Relaxed structures from a DFT study of the reaction Cl* → Cl(g) (desorption of a radical) at a surface Ga atom at the trench's edge on otherwise clean GaAs(001)-β2(2×4)

They can include metastable forms and reference structures, such as a clean host or a free molecule. Learned potentials proposed many of the starting structures, and made any amorphous part.

A slab (As56ClGa44H24, net moment 1 μB), relaxed in r2SCAN+rVV10 with the first 56 atoms held:
125
Lattice="15.9741 0 0 0 15.9741 0 0 0 22.5" pbc="T T F"
H 0.833 0 6
H 3.16 0 6
H 7.154 0 6
H 8.82 0 6
H 11.147 0 6
H 15.141 0 6
H 3.16 3.994 6
H 4.827 3.994 6
H 7.154 3.994 6
H 11.147 3.994 6
H 12.814 3.994 6
H 15.141 3.994 6
H 0.833 7.987 6
H 3.16 7.987 6
H 7.154 7.987 6
H 8.82 7.987 6
H 11.147 7.987 6
H 15.141 7.987 6
H 3.16 11.981 6
H 4.827 11.981 6
H 7.154 11.981 6
H 11.147 11.981 6
H 12.814 11.981 6
H 15.141 11.981 6
As 1.997 0 6.994
As 5.99 0 6.994
As 9.984 0 6.994
As 13.977 0 6.994
As 1.997 3.994 6.994
As 5.99 3.994 6.994
As 9.984 3.994 6.994
As 13.977 3.994 6.994
As 1.997 7.987 6.994
As 5.99 7.987 6.994
As 9.984 7.987 6.994
As 13.977 7.987 6.994
As 1.997 11.981 6.994
As 5.99 11.981 6.994
As 9.984 11.981 6.994
As 13.977 11.981 6.994
Ga 1.997 1.997 8.406
Ga 5.99 1.997 8.406
Ga 9.984 1.997 8.406
Ga 13.977 1.997 8.406
Ga 1.997 5.99 8.406
Ga 5.99 5.99 8.406
Ga 9.984 5.99 8.406
Ga 13.977 5.99 8.406
Ga 1.997 9.984 8.406
Ga 5.99 9.984 8.406
Ga 9.984 9.984 8.406
Ga 13.977 9.984 8.406
Ga 1.997 13.977 8.406
Ga 5.99 13.977 8.406
Ga 9.984 13.977 8.406
Ga 13.977 13.977 8.406
As 4.012 2.017 9.8
As 11.972 1.995 9.757
As 0.046 2.077 9.755
As 8.003 2.088 9.803
As 7.999 5.904 9.798
As 4.012 5.976 9.804
As 4.013 10.003 9.801
As 11.97 9.972 9.751
As 0.047 10.065 9.754
As 8.003 10.056 9.801
As 8.004 13.893 9.804
As 4.012 13.963 9.802
As 15.953 5.948 9.894
As 12.045 5.988 9.907
As 15.956 13.936 9.89
As 12.042 13.982 9.889
Ga 4.063 0.005 11.147
Ga 8.053 0.006 11.063
Ga 8.056 7.972 11.079
Ga 12.302 0.085 11.213
Ga 15.784 0.102 11.154
Ga 4.056 7.987 11.154
Ga 12.251 8.072 11.248
Ga 15.767 8.09 11.157
Ga 12.133 3.894 11.324
Ga 4.098 3.995 11.295
Ga 12.176 11.891 11.275
Ga 15.919 11.909 11.346
Ga 4.1 11.983 11.293
Ga 8.05 11.972 11.346
Ga 15.9 3.919 11.355
Ga 8.058 4.003 11.362
As 1.943 0.015 12.444
As 6.077 0.003 12.448
As 10.139 0.003 12.416
As 1.932 8 12.443
As 6.072 7.993 12.449
As 10.101 7.96 12.416
As 14.063 0.718 12.793
As 14.019 3.255 12.812
As 2.079 3.992 12.755
As 6.057 4.002 12.838
As 10.05 4.016 12.779
As 14.046 8.729 12.79
As 14.027 11.266 12.792
As 2.086 11.978 12.758
As 6.06 11.978 12.839
As 10.077 11.967 12.773
Ga 2.675 1.857 13.817
Ga 9.484 1.872 13.791
Ga 2.658 6.143 13.799
Ga 2.675 9.836 13.817
Ga 9.468 9.813 13.805
Ga 2.667 14.13 13.797
Ga 9.468 14.118 13.789
Ga 6.076 1.8 14.088
Ga 6.088 6.199 14.104
Ga 9.924 6.164 14.088
Ga 6.08 9.775 14.106
Ga 6.072 14.182 14.086
Cl 11.875 6.202 15.101
As 8.032 6.732 15.54
As 4.133 1.252 15.599
As 8.028 1.256 15.583
As 4.116 6.73 15.581
As 4.125 9.237 15.603
As 8.023 9.227 15.611
As 4.123 14.719 15.588
As 8.021 14.721 15.587
